Relaxed structures: amorphous Hf64Al22Sc14 oxide

A learned potential made each cell by melting and quenching, and DFT then relaxed it at 0 K.

A cell of the glass, with its volume free (Al7Hf22O62Sc5), relaxed in r2SCAN+rVV10:
96
Lattice="10.3076 0 0 0 10.3076 0 0 0 10.3076" pbc="T T T"
Sc 8.658 1.754 0.064
O 7.798 3.712 0.111
Hf 2.492 8.174 0.141
Sc 8.973 8.331 0.103
Hf 3.527 1.081 0.161
O 9.255 10.234 0.499
O 9.044 5.986 0.816
O 0.022 2.131 0.921
O 0.521 8.41 1.104
O 6.237 5.941 1.174
O 1.073 4.501 1.26
Hf 0.662 0.24 1.481
O 5.077 8.262 1.519
O 2.691 9.661 1.534
O 7.359 1.327 1.627
O 3.864 4.32 1.633
Sc 0.488 6.384 1.702
O 2.448 6.653 1.675
O 2.277 1.841 1.827
Hf 7.646 4.765 1.845
O 7.864 8.149 1.929
Hf 6.482 9.789 1.934
O 4.675 0.846 2.004
Hf 4.4 6.347 2.119
Al 0.725 3.075 2.244
O 9.305 3.536 2.947
Hf 3.733 2.729 2.988
O 6.487 3.506 3.002
O 10.044 0.936 3.24
Hf 3.546 9.728 3.333
O 7.664 10.016 3.549
Hf 7.792 1.915 3.57
O 1.811 3.463 3.643
O 0.153 7.009 3.648
O 3.502 7.567 3.69
O 8.248 5.739 3.754
O 5.432 5.857 3.772
Hf 8.485 7.759 3.763
O 5.389 9.234 4.068
O 1.559 9.464 4.056
O 3.365 1.099 4.382
Al 9.17 4.416 4.519
Al 0.073 0.029 4.71
O 6.003 1.558 4.719
O 3.968 3.54 4.839
Hf 1.744 7.551 4.835
Sc 5.927 4.111 5.06
Hf 5.12 7.314 5.095
O 9.297 8.962 5.184
O 7.894 3.479 5.252
Al 1.915 3.942 5.358
O 7.122 7.81 5.352
O 8.4 1.093 5.469
Hf 6.841 10.075 5.458
O 0.066 3.751 5.652
O 1.917 5.707 5.73
O 3.511 8.135 6.074
O 0.394 0.8 6.226
Hf 4.051 1.745 6.172
O 5.338 5.684 6.262
O 0.819 8.123 6.535
O 5.213 0.008 6.839
Hf 9.187 2.393 6.775
O 2.398 2.912 6.756
O 5.479 2.996 6.99
Hf 8.92 8.039 7.107
O 2.902 0.341 7.289
O 7.506 9.493 7.34
O 9.687 6.205 7.396
Al 3.837 9.054 7.627
Hf 1.413 6.429 7.742
Al 4.715 5.95 7.845
O 8.247 3.903 7.851
Hf 1.039 10.18 7.909
O 5.131 7.71 8.075
O 3.114 5.39 8.2
Al 1.571 2.969 8.335
O 0.186 1.85 8.375
O 2.354 8.296 8.416
O 7.682 1.551 8.484
O 9.859 8.94 8.586
Hf 6.23 0.112 8.661
Hf 6.451 3.356 8.703
O 0.79 4.494 8.685
O 5.845 5.247 8.979
O 7.9 7.119 9.015
Sc 9.098 5.223 9.116
O 4.283 9.726 9.424
O 5.334 1.79 9.578
O 2.784 2.879 9.628
O 1.718 0.193 9.848
O 1.233 6.575 9.827
Hf 6.001 7.294 9.952
O 3.997 6.631 10.234
O 6.863 9.258 10.175
Hf 2.578 4.904 10.299

A cell of the glass, with its volume free (Al9Hf23O67Sc5), relaxed in r2SCAN+rVV10:
104
Lattice="10.7776 0 0 0 10.7776 0 0 0 10.7776" pbc="T T T"
O 0.94 1.586 0.049
O 9.317 2.651 0.146
O 3.66 2.246 0.157
O 2.577 6.523 0.16
O 6.888 2.809 0.36
O 5.168 4.628 0.434
O 9.637 10.591 0.414
Al 4.521 9.971 0.527
Hf 1.381 10.418 0.527
Hf 4.5 6.477 0.619
Hf 7.75 1.032 0.717
O 1.443 4.019 0.71
O 0.029 6.254 0.846
O 5.641 0.573 0.916
O 5.306 8.31 1.206
Al 7.072 8.532 1.321
Hf 5.124 2.562 1.35
Hf 10.703 2.803 1.581
O 3.142 9.769 1.767
Hf 1.712 5.681 1.944
Al 9.441 6.656 1.858
O 7.667 10.044 1.989
O 7.644 6.977 2.146
Al 9.469 10.165 2.242
O 9.708 8.372 2.311
O 9.207 1.313 2.365
O 9.658 4.236 2.435
O 0.591 10.201 2.405
O 3.752 5.836 2.473
O 1.284 1.936 2.849
O 1.622 7.542 2.826
O 4.022 2.546 3.011
O 6.567 2.196 3.142
Al 2.841 8.798 3.189
O 9.831 6.419 3.628
O 1.334 4.639 3.667
Hf 0.108 8.234 4.028
Sc 8.238 1.764 4.145
O 9.64 10.182 4.144
Hf 0.668 0.533 4.158
Sc 2.481 3.038 4.185
Hf 7.854 7.15 4.318
Al 5.271 2.357 4.357
Hf 9.887 4.487 4.446
Sc 4.404 5.881 4.421
O 3.939 8.034 4.37
O 6.948 8.808 4.641
O 1.803 9.447 4.582
O 10.234 2.222 4.727
O 6.331 5.963 4.82
O 4.805 0.691 4.855
O 8.119 3.645 4.914
O 4.356 3.856 5.013
O 1.913 1.446 5.407
O 1.158 7.063 5.646
O 9.382 8.192 5.57
Hf 5.845 10.102 5.684
O 7.722 0.416 5.788
O 8.793 5.824 5.784
Al 9.044 9.947 5.962
O 6.118 2.709 6.14
O 0.032 4.281 6.191
Hf 2.903 8.185 6.167
O 3.602 6.194 6.308
O 10.693 10.701 6.28
O 2.33 3.616 6.359
Hf 7.128 4.747 6.452
Hf 0.469 2.372 6.591
Hf 1.589 5.448 6.875
O 4.772 8.829 6.958
Hf 4.258 3.193 7.161
O 2.442 9.821 7.335
O 9.38 1.853 7.442
Hf 9.332 7.056 7.444
O 5.822 0.251 7.498
O 5.358 4.879 7.627
Al 0.748 9.933 7.595
Hf 7.29 1.695 7.65
O 7.358 6.653 7.664
O 8.427 9.195 7.715
O 0.114 8.382 8.014
O 7.788 3.768 8.08
O 3.203 1.736 8.197
O 0.109 5.777 8.191
Al 4.044 6.041 8.19
O 2.465 7.051 8.199
Hf 3.996 10.625 8.393
O 0.686 2.849 8.561
O 3.073 4.525 8.619
O 5.628 2.513 8.701
Sc 6.417 8.276 8.721
O 0.184 10.722 9.012
O 8.036 0.799 9.431
Hf 10.017 1.672 9.389
O 5.078 6.794 9.429
Sc 6.408 4.046 9.591
O 9.456 7.224 9.581
Hf 9.419 9.239 9.618
O 5.187 9.565 9.638
Hf 0.818 6.971 9.724
Hf 2.281 3 9.871
O 3.052 10.482 10.197
O 7.572 8.676 10.401
O 0.613 8.756 10.566

A cell of the glass, with its volume free (Al7Hf23O64Sc5), relaxed in r2SCAN+rVV10:
99
Lattice="10.576 0 0 0 10.576 0 0 0 10.576" pbc="T T T"
O 4.373 1.267 0.073
O 3.679 6.416 0.174
O 9.865 7.208 0.264
Sc 7.125 3.856 0.478
O 1.224 5.285 1.023
Sc 4.987 8.077 1.208
O 3.323 9.174 1.198
O 6.879 2.034 1.447
O 0.193 2.8 1.404
O 5.829 10.095 1.391
Al 3.959 0.26 1.493
O 5.488 4.733 1.526
Hf 3.392 4.82 1.482
O 2.247 0.75 1.683
Hf 9.931 5.894 1.857
Hf 1.301 9.544 1.938
O 9.766 9.602 1.915
O 8.148 4.738 2.156
O 1.288 7.524 2.171
Al 1.609 2.204 2.28
O 6.302 7.32 2.577
O 2.944 3.244 2.75
O 4.586 1.104 2.934
O 3.416 6.052 2.995
Hf 6.577 0.849 3.077
Hf 6.528 5.411 3.161
Sc 9.816 2.878 3.348
O 9.196 7.146 3.335
O 0.045 4.751 3.409
Al 9.065 8.934 3.446
O 4.245 8.581 3.736
O 7.371 9.602 3.652
O 0.785 1.729 3.779
O 8.141 1.912 3.822
O 1.78 9.487 3.874
O 5.877 3.63 3.961
Hf 2.457 7.53 4.007
Hf 4.137 2.597 4.303
Hf 5.963 8.334 4.506
O 7.933 5.084 4.827
O 9.847 9.674 4.832
O 5.758 6.341 4.978
O 5.874 1.471 5.131
Sc 1.133 0.276 5.245
Hf 10.037 5.503 5.157
Hf 7.414 3.047 5.332
O 0.725 7.064 5.274
O 3.209 1.208 5.48
O 9.646 3.371 5.468
O 3.686 4.229 5.485
O 3.168 6.978 5.844
Al 4.468 5.796 6.16
O 7.827 7.917 6.248
O 5.51 9.357 6.233
O 1.028 4.744 6.42
Hf 7.261 5.984 6.646
Hf 4.74 0.577 6.739
O 10.379 1.187 6.716
O 6.055 4.344 6.72
Hf 9.587 9.146 6.744
O 1.201 9.387 6.72
Al 0.179 2.954 6.923
Al 2.635 4.113 6.854
O 9.147 5.495 7.072
O 7.546 2.353 7.162
Hf 1.606 6.827 7.257
O 8.001 10.251 7.311
O 5.477 6.957 7.372
O 1.929 2.771 7.627
O 4.758 2.305 7.838
O 3.465 5.383 7.783
O 10.363 7.573 7.832
Hf 6.579 8.778 8.019
O 3.285 0.169 8.053
Al 6.227 3.245 8.182
Hf 8.85 1.257 8.347
O 10.018 2.993 8.579
O 10.122 10.108 8.646
O 5.839 10.515 8.632
Hf 1.618 9.862 8.656
O 7.261 5.796 8.758
O 2.42 7.912 8.751
Hf 9.249 6.242 9.035
O 0.833 5.63 9.054
O 8.257 8.186 9.104
Hf 3.14 1.99 9.202
Hf 5.008 6.092 9.171
O 7.254 2.444 9.497
O 5.511 4.208 9.574
O 1.468 1.102 9.656
O 5.68 7.909 9.85
O 8.305 0.256 10.192
Hf 0.566 3.775 10.171
Hf 6.354 0.791 10.418
O 2.62 3.549 10.431
Hf 9.465 9.207 10.382
O 9.296 4.743 10.54
Sc 1.653 7.059 10.535
O 0.944 9.091 10.504

A cell of the glass, with its volume free (Al8Hf22O62Sc4), relaxed in r2SCAN+rVV10:
96
Lattice="10.4043 0 0 0 10.4043 0 0 0 10.4043" pbc="T T T"
Sc 0.682 2.091 0.034
Al 0.365 5.604 0.083
Al 4.003 7.15 0.104
Hf 7.124 6.174 0.168
O 8.082 8.254 0.495
O 2.457 2.527 0.733
O 7.207 4.115 0.73
O 5.093 5.583 0.658
O 1.978 5.536 0.823
O 0.878 9.739 0.907
O 9.237 5.767 0.985
O 7.77 1.187 1.401
O 5.485 2.122 1.638
O 9.916 2.67 1.615
O 3.637 7.472 1.85
O 3.361 0.08 1.933
O 3.783 4.071 1.94
O 6.228 9.551 1.976
Al 7.548 8.377 2.112
O 6.871 6.684 2.243
Hf 5.766 4.333 2.265
Hf 9.195 4.443 2.501
Al 6.381 0.843 2.624
Hf 3.573 2.089 2.632
Al 9.039 1.504 2.659
Sc 2.643 5.608 2.808
Hf 1.425 9.934 2.793
Hf 4.447 9.022 2.86
O 9.955 0.131 3.205
O 7.466 3.741 3.245
O 0.627 4.923 3.309
O 1.81 1.503 3.516
O 0.413 8.184 3.809
O 8.014 8.485 3.77
O 4.994 0.519 3.907
O 7.661 0.972 3.871
O 5.185 2.962 3.895
O 5.251 5.587 3.941
O 2.869 9.183 4.035
O 9.558 2.734 4.062
O 2.919 3.866 4.191
O 8.717 5.752 4.223
Hf 6.87 6.855 4.445
O 2.316 6.527 4.549
Hf 1.11 3.131 4.641
O 5.496 8.498 4.701
Al 4.599 4.243 4.944
Hf 0.188 6.419 4.858
Hf 9.426 9.505 4.904
Hf 7.638 2.668 4.984
Hf 2.467 8.243 5.72
O 0.921 9.73 5.734
O 9.255 7.744 5.947
Hf 5.215 10.313 5.906
O 6.373 3.96 5.95
O 0.842 4.717 6.014
O 6.679 1.365 6.405
O 1.211 2.257 6.425
O 6.739 6.491 6.376
O 9.156 0.393 6.52
O 8.84 3.158 6.603
O 4.044 4.238 6.616
O 3.927 7.094 6.655
O 1.145 7.109 6.794
O 3.378 9.677 6.801
Sc 2.67 5.59 7.242
O 4.343 1.307 7.252
Sc 7.692 4.869 7.292
Hf 0.776 0.508 7.352
Hf 5.333 2.944 7.521
Al 8.331 1.598 7.662
O 5.718 9.222 7.715
Hf 0.24 3.723 7.777
O 9.484 5.495 7.921
Hf 5.51 7.122 7.856
Hf 9.754 7.539 7.924
O 7.227 2.957 8.442
O 7.834 7.848 8.441
O 10.049 1.857 8.508
O 2.15 4.103 8.52
O 0.252 9.286 8.512
O 6.516 5.519 8.746
Hf 3.821 10.315 8.78
O 2.061 0.773 8.965
O 3.754 6.085 9.017
O 7.87 0.668 9.13
O 4.874 3.086 9.481
Hf 7 9.356 9.545
O 0.521 7.13 9.65
O 3.033 8.606 9.708
O 0.096 3.979 9.828
O 5.447 0.398 9.883
O 5.625 7.768 9.948
Al 1.236 8.767 9.918
Hf 3.374 4.248 10.248
Hf 6.698 2.13 10.304

A cell of the glass, with its volume free (Al8Hf23O67Sc6), relaxed in r2SCAN+rVV10:
104
Lattice="10.8151 0 0 0 10.8151 0 0 0 10.8151" pbc="T T T"
O 9.082 7.503 0.207
O 8.431 1.824 0.345
Hf 7.112 3.398 0.298
Al 9.361 9.249 0.35
Hf 4.307 9.779 0.653
Hf 1.742 1.756 0.99
O 6.025 2.041 1.354
O 10.021 5.011 1.394
O 2.02 5.377 1.423
O 5.999 9.729 1.422
O 3.619 0.687 1.537
O 5.03 5.918 1.587
Sc 7.468 0.418 1.651
Hf 8.406 6.22 1.728
O 1.132 0.031 1.823
Hf 2.204 7.387 1.821
O 9.156 9.932 1.946
O 0.069 2.334 2.055
O 2.903 2.962 2.144
O 7.775 4.233 2.119
O 3.262 9.018 2.234
O 6.996 7.417 2.548
Hf 4.619 2.057 2.773
Sc 10.273 0.475 2.894
O 0.622 7.546 2.903
Hf 9.612 3.533 2.975
O 8.621 1.717 3.208
Hf 2.552 4.583 3.257
Hf 5.217 6.52 3.428
O 3.175 6.509 3.484
Sc 2.374 10.431 3.46
O 4.613 4.274 3.631
O 0.538 4.683 3.634
Al 6.953 8.885 3.605
O 6.969 10.624 3.553
O 9.172 6.017 3.797
O 6.023 2.248 4.162
Al 0.056 6.549 4.241
O 5.354 8.372 4.305
O 0.759 0.39 4.448
O 3.759 0.869 4.383
O 6.589 5.871 4.843
O 8.126 8.3 4.806
O 10.283 2.819 4.912
Hf 7.448 1.121 5.101
O 2.322 3.339 5.073
O 2.534 9.235 5.113
Hf 5.838 3.975 5.26
Al 8.169 6.548 5.255
O 9.129 10.692 5.341
Al 0.698 4.019 5.408
O 1.002 5.765 5.648
O 10.588 7.883 5.587
Sc 4.586 9.798 5.557
O 7.686 3.385 5.718
Hf 10.594 1.127 6.039
Al 1.221 8.781 6.141
O 6.247 10.753 6.053
Hf 3.313 1.965 6.299
O 4.72 5.222 6.464
O 9.152 5.608 6.463
Hf 8.937 9.021 6.577
O 5.158 2.688 6.692
O 7.54 7.513 7.023
O 3.655 0.18 7.101
O 8.884 1.717 7.13
O 0.217 10.024 7.065
O 1.436 1.503 7.181
O 0.091 3.864 7.197
Sc 5.634 6.821 7.195
O 4.599 8.548 7.329
Hf 8.62 3.805 7.431
Hf 0.145 6.197 7.43
O 1.659 7.713 7.495
O 3.103 3.227 8.004
O 6.98 5.204 8.058
O 8.011 10.106 8.113
Sc 4.88 4.099 8.228
O 9.773 7.73 8.156
Al 4.124 9.911 8.325
Hf 1.285 3.036 8.701
O 4.305 6.116 8.827
O 1.524 5.475 8.886
Hf 1.037 10.673 8.908
Hf 8.273 6.627 8.972
O 10.556 1.562 9.066
O 7.681 2.873 9.064
O 9.748 5.199 9.121
Hf 8.667 1.066 9.238
Hf 2.653 7.295 9.194
O 2.695 9.461 9.281
Al 6.865 9.488 9.35
O 6.576 7.744 9.505
O 5.292 10.257 9.563
O 2.142 1.27 9.862
O 10.57 9.922 10.106
O 5.366 4.128 10.231
O 7.942 10.216 10.536
O 1.086 3.464 10.643
Hf 5.447 6.2 10.553
O 1.301 7.312 10.734
Hf 0.515 5.373 10.799
O 7.435 5.572 10.788
O 3.962 7.76 10.811

A cell of the glass, with its volume free (Al7Hf23O64Sc5), relaxed in r2SCAN+rVV10:
99
Lattice="10.767 0 0 0 10.767 0 0 0 10.767" pbc="T T T"
Hf 10.373 1.798 0.107
O 1.064 0.354 0.446
Sc 7.109 4.036 0.531
O 3.616 10.598 0.513
O 8.603 2.637 0.58
Hf 0.774 4.802 0.594
Hf 3.98 6.023 0.642
Al 2.506 1.502 0.747
O 8.658 10.479 0.743
O 1.283 2.803 0.934
O 6.013 5.831 1.06
O 6.019 0.488 1.155
Hf 7.819 7.027 1.37
O 8.532 5.148 1.644
O 1.96 6.09 1.695
O 1.562 8.994 1.704
Hf 10.397 9.769 1.734
Hf 7.731 1.272 1.874
Al 4.539 0.067 2.017
O 6.371 2.865 2.004
O 9.99 1.137 2.095
O 3.633 1.624 2.226
O 4.121 7.451 2.174
O 3.83 4.587 2.279
O 9.448 7.982 2.285
O 0.206 4.42 2.599
O 6.813 7.825 2.926
Hf 2.288 7.743 3.029
Al 9.299 4.449 3.078
Hf 4.764 3.09 3.198
O 7.861 0.2 3.547
O 4.999 10.175 3.501
Hf 2.038 4.818 3.55
Hf 5.237 6.572 3.614
O 8.634 2.947 3.766
O 10.653 10.023 3.801
O 5.991 4.761 4.009
O 0.866 6.636 4.046
Sc 9.763 1.23 4.097
O 3.29 6.227 4.309
Sc 9.591 7.36 4.265
Hf 6.698 9.462 4.283
O 8.764 5.464 4.438
O 2.702 9.126 4.36
O 3.143 3.219 4.571
O 0.856 1.738 4.717
O 5.903 2.371 4.752
Sc 1.489 10.575 4.847
O 5.435 7.88 5.055
Hf 7.348 3.951 5.242
O 8.349 8.676 5.217
O 1.114 4.51 5.415
Al 1.739 2.895 5.673
O 10.694 7.933 5.873
Sc 4.061 9.056 5.889
O 9.223 0.716 5.97
O 5.852 10.357 6.031
O 3.194 0.457 6.125
Hf 1.246 6.421 6.245
Hf 4.982 1.542 6.333
O 2.74 7.727 6.622
Hf 9.625 9.462 6.583
O 6.822 5.12 6.719
O 0.724 10.421 6.703
O 6.856 2.474 7.055
O 9.307 3.398 7.201
O 1.839 2.388 7.413
Al 1.996 0.562 7.512
O 4.425 3.215 7.471
Hf 8.589 1.569 7.567
O 2.491 5.397 7.641
O 10.616 6.154 7.74
O 7.867 10.225 7.698
O 4.906 8.528 7.799
Al 6.057 9.904 7.885
O 5.066 0.646 8.124
Hf 6.114 4.186 8.296
O 9.56 8.504 8.322
Hf 3.535 7.114 8.41
Hf 2.904 3.724 8.698
Hf 9.604 4.742 8.656
O 2.437 10.506 8.918
O 1.644 7.787 9.004
O 9.561 0.879 9.197
O 4.677 5.388 9.171
Al 10.696 7.489 9.246
O 7.747 4.767 9.414
O 0.014 3.528 9.718
Hf 8.44 9.61 9.705
O 6.438 10.117 9.663
O 6.108 2.739 9.884
Hf 5.136 0.965 10.085
O 3.381 2.189 10.073
O 10.345 6.051 10.281
O 2.515 4.893 10.353
O 3.627 7.733 10.384
O 7.889 7.854 10.422
Hf 2.04 9.298 10.4
O 10.648 8.901 10.52
